Relaxed structures: R-3m MgCN2(11-20) on P42/mnm SnO2(101)

3 cells of MgCN2(11-20) on 3 of SnO2(101), with [1-100] along [10-1]; the film is strained by +2.1% and +1.0% in the plane and −1.1% along its normal. The learned potential PET-MAD placed the film on the substrate, for up to three pairs of terminations. DFT then relaxed up to 6 Å on each side of the interface, with the rest of the substrate held and the rest of the film rigid, and the same atoms of each slab alone.

The interface (36 C, 36 Mg, 72 N, 84 O and 42 Sn atoms), relaxed in r2SCAN+rVV10:
270
Lattice="0 5.7317 0 -14.2559 0 0 0 0 50.4" pbc="T T F"
O -13.379 0.989 6.614
O -8.627 0.989 6.614
O -3.876 0.989 6.614
O -12.761 3.851 6.613
O -8.009 3.851 6.613
O -3.257 3.851 6.613
Sn -12.061 2.227 7.486
Sn -7.309 2.227 7.486
Sn -2.557 2.227 7.486
Sn -14.074 5.092 7.487
Sn -9.322 5.092 7.487
Sn -4.57 5.092 7.487
O -10.97 0.513 8.185
O -6.218 0.513 8.185
O -1.466 0.513 8.185
O -10.415 3.379 8.187
O -5.663 3.379 8.187
O -0.911 3.379 8.187
O -12.801 2.027 9.368
O -8.049 2.027 9.368
O -3.297 2.027 9.368
O -13.335 4.892 9.369
O -8.584 4.892 9.369
O -3.832 4.892 9.369
Sn -11.848 0.357 10.094
Sn -7.097 0.357 10.094
Sn -2.345 0.357 10.094
Sn -9.536 3.222 10.094
Sn -4.784 3.222 10.094
Sn -0.032 3.222 10.094
O -10.431 1.568 10.915
O -5.679 1.568 10.915
O -0.927 1.568 10.915
O -10.956 4.433 10.913
O -6.204 4.433 10.913
O -1.452 4.433 10.913
O -12.803 0.232 11.942
O -8.052 0.232 11.942
O -3.299 0.232 11.942
O -13.332 3.098 11.942
O -8.58 3.098 11.942
O -3.828 3.098 11.942
Sn -9.504 1.436 12.754
Sn -4.752 1.436 12.754
Sn 0 1.436 12.754
Sn -11.88 4.302 12.754
Sn -7.128 4.302 12.754
Sn -2.376 4.302 12.754
O -10.956 2.64 13.566
O -6.204 2.64 13.566
O -1.452 2.64 13.566
O -10.427 5.506 13.566
O -5.676 5.506 13.566
O -0.923 5.506 13.566
O -13.332 1.306 14.599
O -8.58 1.306 14.599
O -3.828 1.306 14.599
O -12.803 4.172 14.599
O -8.052 4.172 14.599
O -3.299 4.172 14.599
Sn -11.88 2.51 15.411
Sn -7.128 2.51 15.411
Sn -2.376 2.51 15.411
Sn -9.504 5.376 15.411
Sn -4.752 5.376 15.411
Sn 0 5.376 15.411
O -10.956 0.848 16.223
O -6.204 0.848 16.223
O -1.452 0.848 16.223
O -10.427 3.714 16.223
O -5.676 3.714 16.223
O -0.923 3.714 16.223
O -12.803 2.38 17.256
O -8.052 2.38 17.256
O -3.299 2.38 17.256
O -13.332 5.246 17.256
O -8.58 5.246 17.256
O -3.828 5.246 17.256
Sn -11.88 0.718 18.068
Sn -7.128 0.718 18.068
Sn -2.376 0.718 18.068
Sn -9.504 3.584 18.068
Sn -4.752 3.584 18.068
Sn 0 3.584 18.068
O -10.427 1.922 18.88
O -5.676 1.922 18.88
O -0.923 1.922 18.88
O -10.956 4.788 18.88
O -6.204 4.788 18.88
O -1.452 4.788 18.88
O -12.79 0.593 19.918
O -8.039 0.606 19.913
O -3.326 0.584 19.901
O -3.835 3.436 19.923
O -13.325 3.473 19.899
O -8.597 3.472 19.922
Sn -14.21 1.815 20.7
Sn -9.502 1.785 20.726
Sn -4.75 1.757 20.747
Sn -11.892 4.664 20.749
Sn -7.132 4.69 20.718
Sn -2.43 4.673 20.712
O -0.939 0.157 21.419
O -11.031 2.938 21.448
O -6.234 2.972 21.388
O -10.412 0.099 21.51
O -1.41 3.046 21.456
O -5.684 0.133 21.62
O -13.355 1.649 22.612
O -8.631 1.646 22.596
O -3.882 1.695 22.646
O -12.874 4.494 22.628
O -8.015 4.502 22.581
O -3.247 4.561 22.646
Sn -7.045 2.808 23.205
Sn -11.753 2.736 23.341
Sn -2.258 2.836 23.26
Sn -0.183 5.706 23.271
Sn -9.585 5.6 23.406
Sn -4.862 0.001 23.585
O -1.503 1.237 24.071
O -10.431 3.935 24.1
O -5.566 3.906 24.114
O -11.052 1.068 24.201
O -6.325 1.349 24.302
O -0.971 4.142 24.273
N -8.799 5.703 25.364
N -4.3 0.447 25.628
C -7.931 4.941 25.816
Mg -5.694 2.54 25.881
C -3.129 0.27 26.048
Mg -10.43 0.996 26.134
N -13.976 2.324 26.218
C -12.774 2.509 26.339
Mg -0.81 4.108 26.266
N -7.088 4.224 26.3
N -11.57 2.689 26.42
N -2.047 0.093 26.515
N -4.422 3.386 27.411
Mg -5.58 5.287 27.493
N -6.67 1.452 27.557
C -7.885 1.611 27.628
C -3.21 3.28 27.592
N -11.356 5.479 27.647
Mg -0.784 1.318 27.702
N -9.098 1.765 27.706
N -13.789 5.151 27.67
C -12.576 5.314 27.657
N -2.006 3.171 27.777
Mg -10.357 3.528 27.834
N -4.319 0.511 29.112
Mg -5.483 2.417 29.184
C -7.842 4.401 29.25
N -9.068 4.484 29.239
C -3.098 0.456 29.252
Mg -10.2 0.643 29.307
N -13.839 2.351 29.312
N -6.621 4.327 29.267
Mg -0.731 4.254 29.338
N -1.882 0.403 29.392
C -12.62 2.432 29.371
N -11.397 2.514 29.425
N -4.295 3.387 30.802
Mg -5.433 5.29 30.836
Mg -0.7 1.432 30.921
N -9.015 1.543 30.9
C -7.791 1.498 30.877
N -6.565 1.455 30.854
N -1.848 3.329 30.944
Mg -10.181 3.433 30.938
C -3.07 3.359 30.872
N -13.779 5.259 30.888
C -12.555 5.297 30.896
N -11.329 5.335 30.898
Mg -10.172 0.516 32.504
C -3.043 0.519 32.506
N -1.825 0.475 32.504
N -4.262 0.562 32.507
C -12.547 2.43 32.506
N -11.329 2.386 32.504
Mg -5.42 2.426 32.504
N -13.766 2.473 32.507
C -7.795 4.341 32.506
N -6.577 4.296 32.504
Mg -0.668 4.337 32.504
N -9.014 4.383 32.507
N -6.577 1.431 34.108
N -9.014 1.518 34.111
C -7.795 1.475 34.11
Mg -0.668 1.471 34.108
N -1.825 3.341 34.108
Mg -10.172 3.382 34.108
N -4.262 3.428 34.111
C -3.043 3.385 34.11
N -13.766 5.339 34.111
C -12.547 5.296 34.11
N -11.329 5.252 34.108
Mg -5.42 5.292 34.108
Mg -10.172 0.516 35.713
C -3.043 0.519 35.714
N -1.825 0.475 35.712
N -4.262 0.562 35.716
C -12.547 2.43 35.714
N -11.329 2.386 35.712
Mg -5.42 2.426 35.713
N -13.766 2.473 35.716
C -7.795 4.341 35.714
N -6.577 4.296 35.712
Mg -0.668 4.337 35.713
N -9.014 4.383 35.716
N -6.577 1.431 37.316
N -9.014 1.518 37.32
C -7.795 1.475 37.318
Mg -0.668 1.471 37.317
N -1.825 3.341 37.316
Mg -10.172 3.382 37.317
N -4.262 3.428 37.32
C -3.043 3.385 37.318
N -13.766 5.339 37.32
C -12.547 5.296 37.318
N -11.329 5.252 37.316
Mg -5.42 5.292 37.317
Mg -10.172 0.516 38.921
C -3.043 0.519 38.923
N -1.825 0.475 38.92
N -4.262 0.562 38.924
C -12.547 2.43 38.923
N -11.329 2.386 38.92
Mg -5.42 2.426 38.921
N -13.766 2.473 38.924
C -7.795 4.341 38.923
N -6.577 4.296 38.92
Mg -0.668 4.337 38.921
N -9.014 4.383 38.924
N -6.575 1.44 40.535
N -9.024 1.507 40.538
C -7.799 1.474 40.536
Mg -0.666 1.474 40.478
Mg -10.17 3.385 40.478
N -4.273 3.418 40.538
C -3.047 3.384 40.536
N -1.823 3.35 40.535
N -13.776 5.328 40.538
C -12.551 5.295 40.536
N -11.327 5.261 40.535
Mg -5.418 5.295 40.478
N -1.829 0.439 42.118
C -3.046 0.519 42.122
N -4.263 0.602 42.116
N -11.333 2.35 42.118
C -12.55 2.43 42.122
N -13.766 2.512 42.116
C -7.798 4.341 42.122
N -6.581 4.26 42.118
N -9.015 4.423 42.116
Mg -10.171 0.521 42.27
Mg -5.419 2.431 42.27
Mg -0.667 4.342 42.27
Mg -0.669 1.478 43.512
Mg -10.173 3.389 43.512
Mg -5.421 5.299 43.512
N -6.598 1.225 43.756
C -7.798 1.477 43.787
N -8.999 1.728 43.755
N -1.846 3.135 43.756
C -3.046 3.387 43.787
N -4.247 3.638 43.755
N -11.35 5.046 43.756
C -12.55 5.298 43.787
N -13.751 5.549 43.755

The strained slab of R-3m MgCN2(11-20) alone (36 C, 36 Mg and 72 N atoms), relaxed in r2SCAN+rVV10:
144
Lattice="0 5.7317 0 -14.2559 0 0 0 0 32" pbc="T T F"
C -3.035 0.528 7.13
C -12.539 2.438 7.13
C -7.787 4.349 7.13
N -1.832 0.278 7.151
N -4.237 0.777 7.153
N -11.336 2.189 7.151
N -13.741 2.688 7.153
N -6.584 4.099 7.152
N -8.989 4.599 7.153
Mg -10.163 0.528 7.387
Mg -5.411 2.438 7.387
Mg -0.659 4.349 7.387
Mg -0.66 1.483 8.634
Mg -10.164 3.394 8.634
Mg -5.412 5.304 8.634
N -6.568 1.415 8.788
C -7.788 1.483 8.786
N -9.008 1.55 8.79
N -1.817 3.325 8.788
C -3.036 3.393 8.786
N -4.256 3.461 8.79
N -11.321 5.236 8.788
C -12.54 5.304 8.786
N -13.76 5.371 8.79
Mg -10.166 0.526 10.427
N -4.265 0.547 10.364
C -3.038 0.526 10.365
N -1.811 0.506 10.362
C -12.542 2.437 10.365
N -11.315 2.416 10.362
Mg -5.414 2.437 10.427
N -13.769 2.457 10.364
C -7.79 4.348 10.365
N -6.563 4.327 10.362
Mg -0.662 4.347 10.427
N -9.017 4.368 10.364
N -9.017 1.493 11.995
C -7.792 1.481 11.994
N -6.567 1.469 11.992
Mg -0.663 1.481 11.967
Mg -10.167 3.392 11.967
N -4.265 3.403 11.995
C -3.04 3.391 11.994
N -1.815 3.379 11.992
N -13.769 5.314 11.995
C -12.544 5.302 11.994
N -11.319 5.29 11.992
Mg -5.415 5.302 11.967
Mg -10.169 0.523 13.598
C -3.041 0.527 13.6
N -1.822 0.482 13.598
N -4.26 0.57 13.601
C -12.545 2.437 13.6
N -11.326 2.393 13.598
Mg -5.418 2.434 13.598
N -13.763 2.48 13.601
C -7.793 4.348 13.6
N -6.574 4.304 13.598
Mg -0.666 4.344 13.598
N -9.011 4.391 13.601
N -6.574 1.438 15.202
N -9.011 1.525 15.206
C -7.793 1.482 15.204
Mg -0.666 1.478 15.203
N -1.822 3.348 15.202
Mg -10.169 3.389 15.203
N -4.26 3.436 15.206
C -3.041 3.393 15.204
N -13.763 5.346 15.206
C -12.545 5.303 15.204
N -11.326 5.259 15.202
Mg -5.418 5.3 15.203
Mg -10.169 0.523 16.807
C -3.041 0.527 16.808
N -1.822 0.482 16.806
N -4.26 0.57 16.81
C -12.545 2.437 16.808
N -11.326 2.393 16.806
Mg -5.418 2.434 16.807
N -13.763 2.48 16.81
C -7.793 4.348 16.808
N -6.574 4.304 16.806
Mg -0.666 4.344 16.807
N -9.011 4.391 16.81
N -6.574 1.438 18.41
N -9.011 1.525 18.414
C -7.793 1.482 18.412
Mg -0.666 1.478 18.411
N -1.822 3.348 18.41
Mg -10.169 3.389 18.411
N -4.26 3.436 18.414
C -3.041 3.393 18.412
N -13.763 5.346 18.414
C -12.545 5.303 18.412
N -11.326 5.259 18.41
Mg -5.418 5.3 18.411
Mg -10.169 0.523 20.015
C -3.041 0.527 20.017
N -1.822 0.482 20.015
N -4.26 0.57 20.018
C -12.545 2.437 20.017
N -11.326 2.393 20.015
Mg -5.418 2.434 20.015
N -13.763 2.48 20.018
C -7.793 4.348 20.017
N -6.574 4.304 20.015
Mg -0.666 4.344 20.015
N -9.011 4.391 20.018
N -6.573 1.447 21.629
N -9.022 1.514 21.633
C -7.797 1.481 21.63
Mg -0.663 1.482 21.572
Mg -10.167 3.392 21.572
N -4.27 3.425 21.633
C -3.045 3.392 21.63
N -1.821 3.357 21.629
N -13.774 5.335 21.633
C -12.549 5.302 21.63
N -11.325 5.268 21.629
Mg -5.415 5.303 21.572
N -1.827 0.446 23.212
C -3.043 0.527 23.216
N -4.26 0.609 23.21
C -12.547 2.437 23.216
N -11.331 2.357 23.212
N -13.764 2.519 23.21
C -7.795 4.348 23.216
N -6.579 4.268 23.212
N -9.012 4.43 23.21
Mg -10.168 0.528 23.364
Mg -5.416 2.438 23.364
Mg -0.664 4.349 23.364
Mg -0.666 1.486 24.606
Mg -10.17 3.396 24.606
Mg -5.418 5.307 24.606
N -6.595 1.232 24.85
N -8.996 1.735 24.849
N -1.843 3.143 24.85
N -4.244 3.646 24.849
N -11.347 5.053 24.85
N -13.748 5.556 24.849
C -7.795 1.484 24.881
C -3.043 3.394 24.881
C -12.547 5.305 24.881
